Relaxed structures from a DFT study of the aqueous equilibrium [Ti(OH)3(H2O)3]⁺ ⇌ [Ti(OH)4(H2O)2] + H⁺

They can include metastable forms and fragments. Learned potentials proposed many of the starting structures.

A dissolved species (9 H, 6 O and 1 Ti atoms, charge +1, singlet), relaxed in B3LYP-D4 in a continuum of water:
16
pbc="F F F"
Ti 0.162 0.068 0.723
O 0.393 1.393 -1.043
O -0.186 -1.34 1.816
O -1.562 -0.581 -0.476
O 1.816 0.56 1.286
O -0.882 1.392 1.414
O 1.159 -1.287 -0.695
H -0.31 2.046 -1.192
H 0.591 1.002 -1.91
H -1.037 -1.512 2.251
H -1.704 -1.539 -0.558
H -1.671 -0.214 -1.369
H 2.356 1.255 0.876
H -1.852 1.372 1.358
H 0.679 -1.585 -1.486
H 2.046 -1.029 -0.996

A dissolved species (7 H, 5 O and 1 Ti atoms, charge +1, singlet), relaxed in B3LYP-D4 in a continuum of water:
13
pbc="F F F"
Ti 0.392 -0.374 -0.108
O 1.329 -1.085 1.257
O -0.668 -1.551 -0.976
O -1.287 -0.178 1.248
O 0.022 1.668 -0.19
O 1.704 -0.069 -1.3
H -0.505 -1.809 -1.898
H -0.776 2.108 0.146
H -1.175 0.341 2.063
H -2.155 0.069 0.885
H 1.681 0.392 -2.154
H 0.991 -1.762 1.868
H 0.445 2.251 -0.843

A dissolved species (9 H, 6 O and 1 Ti atoms, charge +1, singlet), relaxed in B3LYP-D4 in a continuum of water:
16
pbc="F F F"
Ti -0.256 0.465 -0.545
O 0.932 0.929 -1.847
O 0.6 -1.558 -0.603
O -1.659 -0.137 -1.537
O -0.862 2.098 -0.009
O -1.219 -0.428 1.213
O 1.35 0.666 0.938
H 1.813 1.285 -1.646
H 1.52 -1.631 -0.906
H 0.524 -2.129 0.179
H -1.666 -1.012 -1.958
H -1.526 2.198 0.693
H -1.819 -1.176 1.054
H -0.679 -0.669 1.984
H 1.163 1.232 1.706
H 1.783 -0.131 1.285

A dissolved species (9 H, 6 O and 1 Ti atoms, charge +1, singlet), relaxed in B3LYP-D4 in a continuum of water:
16
pbc="F F F"
Ti -0.293 0.67 -0.43
O 0.84 2.086 -0.014
O 1.146 -0.736 0.955
O -1.364 1.333 -1.481
O -1.291 -1.259 -0.321
O 0.962 -0.197 -1.901
O -1.346 0.934 1.409
H 1.56 1.922 0.616
H 2.091 -0.52 0.9
H 0.93 -0.679 1.9
H -1.787 -1.556 -1.101
H -0.767 -2.02 -0.019
H 0.553 -0.465 -2.741
H 1.569 -0.915 -1.649
H -0.83 1.162 2.201
H -1.971 0.238 1.676

A dissolved species with 12 outer waters (33 H, 18 O and 1 Ti atoms, charge +1, singlet), relaxed in B3LYP-D4 in a continuum of water:
52
pbc="F F F"
Ti 0.461 0.28 1.44
O 0.722 1.348 -0.591
O 0.216 -0.944 2.798
O -0.988 -0.836 0.226
O 1.888 1.215 2.034
O -0.897 1.456 1.8
O 1.807 -1.045 0.43
H -0.039 1.929 -0.887
H 0.861 0.705 -1.304
H -0.696 -1.273 2.953
H -0.617 -1.556 -0.352
H -1.639 -0.306 -0.308
H 2.48 1.772 1.48
H -1.863 1.218 1.8
H 1.44 -1.723 -0.192
H 2.671 -0.704 0.068
O -2.465 -1.756 2.388
H -2.829 -2.654 2.412
H -2.041 -1.659 1.506
O 1.482 -3.388 2.785
H 1.084 -2.483 2.785
H 2.376 -3.262 2.434
O 4.151 -0.057 -0.416
H 3.962 0.91 -0.394
H 4.363 -0.257 -1.34
O -2.823 0.701 -0.985
H -2.363 1.557 -1.184
H -3.288 0.441 -1.795
O -1.045 4.518 -3.48
H -0.287 4.273 -4.034
H -1.808 4.481 -4.079
O -1.12 4.095 1.205
H -0.277 4.556 1.328
H -0.957 3.169 1.518
O -1.311 2.923 -1.26
H -1.304 3.508 -0.464
H -1.222 3.501 -2.056
O 0.344 -2.785 -0.977
H 0.229 -3.591 -0.413
H 0.38 -3.07 -1.921
O -3.538 0.776 1.718
H -3.405 -0.145 2.024
H -3.501 0.716 0.739
O 0.435 -3.575 -3.607
H 1.287 -3.398 -4.037
H -0.217 -3.12 -4.163
O 0.029 -4.735 0.886
H 0.446 -5.595 0.729
H 0.574 -4.306 1.595
O 3.17 2.482 -0.073
H 3.404 3.389 -0.321
H 2.278 2.302 -0.448

A dissolved species with 12 outer waters (33 H, 18 O and 1 Ti atoms, charge +1, singlet), relaxed in B3LYP-D4 in a continuum of water:
52
pbc="F F F"
Ti -0.161 0.224 0.859
O 0.387 1.439 -0.927
O -0.517 -1.138 2.052
O -1.677 -0.445 -0.464
O 1.3 0.955 1.693
O -1.392 1.512 1.365
O 0.975 -1.196 -0.217
H -0.248 2.154 -1.202
H 0.568 0.892 -1.73
H -1.203 -1.034 2.731
H -1.728 -1.395 -0.75
H -2.052 0.127 -1.189
H 1.875 1.631 1.264
H -2.315 1.396 1.085
H 1.126 -1.048 -1.182
H 1.813 -1.56 0.192
O 1.422 5.053 1.284
H 1.621 5.858 0.782
H 1.899 4.331 0.811
O -1.329 3.412 -1.57
H -1.008 4.072 -2.202
H -1.334 3.853 -0.674
O 0.979 -0.426 -2.795
H 1.746 -0.434 -3.387
H 0.298 -1.034 -3.193
O -1.215 4.251 0.974
H -1.215 3.308 1.255
H -0.287 4.561 1.108
O -2.754 1.164 -2.307
H -2.323 2.027 -2.109
H -2.478 0.946 -3.21
O -0.882 -2.173 -3.627
H -1.666 -1.76 -4.02
H -1.193 -2.544 -2.769
O 2.529 2.837 0.091
H 1.881 2.411 -0.517
H 3.401 2.731 -0.318
O -1.753 -3.046 -1.15
H -2.638 -3.44 -1.133
H -1.274 -3.408 -0.35
O -0.441 -3.75 1.073
H -0.437 -2.859 1.491
H -0.944 -4.33 1.687
O 3.114 -2.206 0.979
H 3.11 -1.71 1.839
H 3.951 -1.97 0.553
O -1.832 -5.413 2.829
H -2.78 -5.473 2.634
H -1.516 -6.329 2.779
O 2.782 -0.726 3.243
H 3.559 -0.255 3.579
H 2.254 -0.046 2.757

A dissolved species with 12 outer waters (33 H, 18 O and 1 Ti atoms, charge +1, singlet), relaxed in B3LYP-D4 in a continuum of water:
52
pbc="F F F"
Ti 0.273 -0.082 1.458
O 0.991 1.425 -0.085
O -0.336 -1.569 2.345
O -0.795 -0.679 -0.263
O 1.537 0.57 2.596
O -1.11 1.078 1.856
O 1.812 -1.235 0.52
H 0.344 2.155 -0.266
H 1.167 1.017 -0.972
H -1.324 -1.702 2.354
H -0.978 -1.61 -0.537
H -1.361 -0.04 -0.77
H 2.246 1.192 2.335
H -2.023 0.898 1.528
H 1.693 -1.641 -0.373
H 2.755 -0.914 0.571
O 1.342 0.343 -2.568
H 1.414 -0.634 -2.442
H 2.148 0.608 -3.037
O 1.413 -2.317 -1.962
H 0.565 -2.791 -1.784
H 2.034 -2.975 -2.307
O 0.095 -4.103 1.408
H 0.059 -3.195 1.8
H 1.039 -4.295 1.303
O -0.915 -3.279 -0.955
H -0.603 -3.712 -0.115
H -1.668 -3.794 -1.28
O -1.027 0.818 -3.925
H -0.152 0.619 -3.513
H -1.255 0.024 -4.432
O -2.281 1.17 -1.521
H -1.965 1.036 -2.448
H -1.842 1.999 -1.22
O 4.33 -0.327 0.701
H 4.147 0.637 0.802
H 4.822 -0.409 -0.13
O -1.178 3.758 2.089
H -0.376 4.094 2.518
H -1.101 2.768 2.13
O -0.853 3.362 -0.573
H -1.001 3.687 0.352
H -0.615 4.135 -1.106
O -3.616 0.469 0.806
H -4.394 1.011 1.006
H -3.369 0.677 -0.122
O -3.033 -1.868 2.198
H -3.307 -1.1 1.648
H -3.23 -2.648 1.657
O 3.324 2.173 1.117
H 3.64 3.087 1.061
H 2.52 2.11 0.549

A dissolved species with 12 outer waters (33 H, 18 O and 1 Ti atoms, charge +1, singlet), relaxed in B3LYP-D4 in a continuum of water:
52
pbc="F F F"
Ti 0.484 0.323 1.256
O 0.85 1.938 -0.204
O 0.202 -1.257 2.147
O -0.948 -0.246 -0.199
O 1.965 0.899 2.157
O -0.832 1.359 2.02
O 1.742 -0.77 -0.156
H 0.081 2.53 -0.395
H 1.186 1.626 -1.082
H -0.715 -1.628 2.197
H -0.766 -0.985 -0.825
H -1.656 0.343 -0.563
H 2.694 1.424 1.792
H -1.775 1.064 1.973
H 1.942 -0.31 -1.012
H 2.599 -1.11 0.227
O -1.308 3.589 -0.576
H -1.323 3.933 0.356
H -1.245 4.362 -1.157
O 2.326 -2.683 3.058
H 1.501 -2.221 2.757
H 2.123 -3.628 2.997
O -2.408 -2.077 2.085
H -2.864 -1.217 1.92
H -2.826 -2.453 2.874
O 3.914 -1.747 1.046
H 4.335 -2.478 0.569
H 3.425 -2.172 1.798
O -0.117 -2.458 -1.556
H 0.685 -2.245 -1.041
H -0.672 -3.047 -0.984
O 1.801 0.695 -2.394
H 2.561 0.945 -2.97
H 1.125 0.251 -2.963
O -2.921 1.437 -0.873
H -2.444 2.305 -0.854
H -3.416 1.405 -1.705
O -1.731 -3.891 0.105
H -2.53 -4.216 -0.336
H -2.052 -3.246 0.78
O 3.976 1.423 -3.915
H 4.308 0.703 -4.475
H 3.783 2.144 -4.535
O -3.417 0.459 1.646
H -4.168 0.836 2.129
H -3.464 0.822 0.731
O -0.145 -0.721 -3.721
H -0.985 -0.237 -3.737
H -0.255 -1.396 -3.014
O -1.214 4.041 2.086
H -0.415 4.509 2.371
H -0.995 3.077 2.166

A dissolved species with 12 outer waters (33 H, 18 O and 1 Ti atoms, charge +1, singlet), relaxed in B3LYP-D4 in a continuum of water:
52
pbc="F F F"
Ti -0.112 0.262 1.656
O 0.174 1.172 -0.377
O -0.51 -0.804 3.039
O -2.047 -0.188 0.795
O 1.639 0.618 2.002
O -0.873 1.898 2.184
O 0.417 -1.459 0.439
H -0.291 2.023 -0.585
H -0.06 0.549 -1.11
H -1.31 -1.38 3.195
H -2.248 -1.138 0.597
H -2.389 0.37 0.039
H 2.279 0.968 1.354
H -1.798 1.879 2.476
H -0.029 -1.462 -0.439
H 1.385 -1.518 0.204
O -2.552 -2.836 0.543
H -1.782 -3.336 0.228
H -3.3 -3.156 0.015
O -1.181 3.447 -0.956
H -0.959 3.974 -0.143
H -0.871 3.964 -1.714
O -0.42 4.441 1.424
H -1.026 5.011 1.92
H -0.556 3.528 1.792
O 2.138 -1.327 -3.183
H 2.32 -1.889 -3.95
H 2.572 -0.453 -3.367
O 4.862 -3.273 0.323
H 4.557 -4.191 0.398
H 5.63 -3.32 -0.269
O -2.737 -2.297 3.33
H -2.744 -2.643 2.413
H -3.331 -1.515 3.288
O -3.92 0.194 2.865
H -4.812 0.275 2.496
H -3.322 0.164 2.086
O -0.312 -0.849 -2.118
H 0.506 -1.059 -2.636
H -1.065 -0.953 -2.717
O 2.908 -1.532 -0.524
H 2.738 -1.659 -1.485
H 3.607 -2.176 -0.261
O 2.96 1.229 -0.576
H 1.983 1.332 -0.605
H 3.08 0.251 -0.518
O 3.329 1.116 -3.325
H 3.241 1.286 -2.355
H 2.802 1.808 -3.753
O -3.066 1.413 -1.073
H -3.037 1.048 -1.97
H -2.469 2.195 -1.095

A dissolved species with 12 outer waters (33 H, 18 O and 1 Ti atoms, charge +1, singlet), relaxed in B3LYP-D4 in a continuum of water:
52
pbc="F F F"
Ti 0.055 0.255 1.132
O 0.407 1.177 -0.87
O -0.339 -0.875 2.515
O -1.282 -0.952 -0.146
O 1.459 1.192 1.806
O -1.297 1.484 1.364
O 1.497 -1.167 0.366
H -0.348 1.671 -1.281
H 0.819 0.64 -1.593
H -1.296 -1.014 2.759
H -1.69 -1.755 0.269
H -2.01 -0.468 -0.615
H 2.033 1.774 1.261
H -2.251 1.227 1.384
H 1.182 -1.773 -0.348
H 2.337 -0.764 0.016
O 6.221 -0.864 -0.365
H 6.67 -1.142 -1.179
H 6.267 -1.64 0.215
O 1.786 -0.25 -2.763
H 2.613 -0.207 -2.224
H 1.989 0.17 -3.612
O 3.643 -0.023 -0.791
H 4.573 -0.319 -0.642
H 3.6 0.935 -0.584
O -3.933 0.721 1.287
H -4.618 1.377 1.483
H -3.905 0.63 0.305
O -3.257 0.461 -1.339
H -2.787 1.278 -1.642
H -3.733 0.111 -2.106
O -2.225 -3.227 1.001
H -2.57 -3.941 0.445
H -1.37 -3.55 1.383
O 0.419 -2.471 -1.818
H 0.875 -1.793 -2.362
H -0.362 -1.998 -1.465
O -1.571 4.012 0.451
H -1.39 3.136 0.88
H -0.752 4.521 0.554
O 0.19 -3.564 2.22
H 0.923 -3.697 1.6
H 0.148 -2.585 2.351
O -2.989 -1.351 2.922
H -2.942 -2.111 2.304
H -3.402 -0.635 2.39
O -1.68 2.609 -1.853
H -1.688 3.277 -1.118
H -1.592 3.105 -2.681
O 2.754 2.548 -0.227
H 1.891 2.342 -0.647
H 2.929 3.486 -0.394
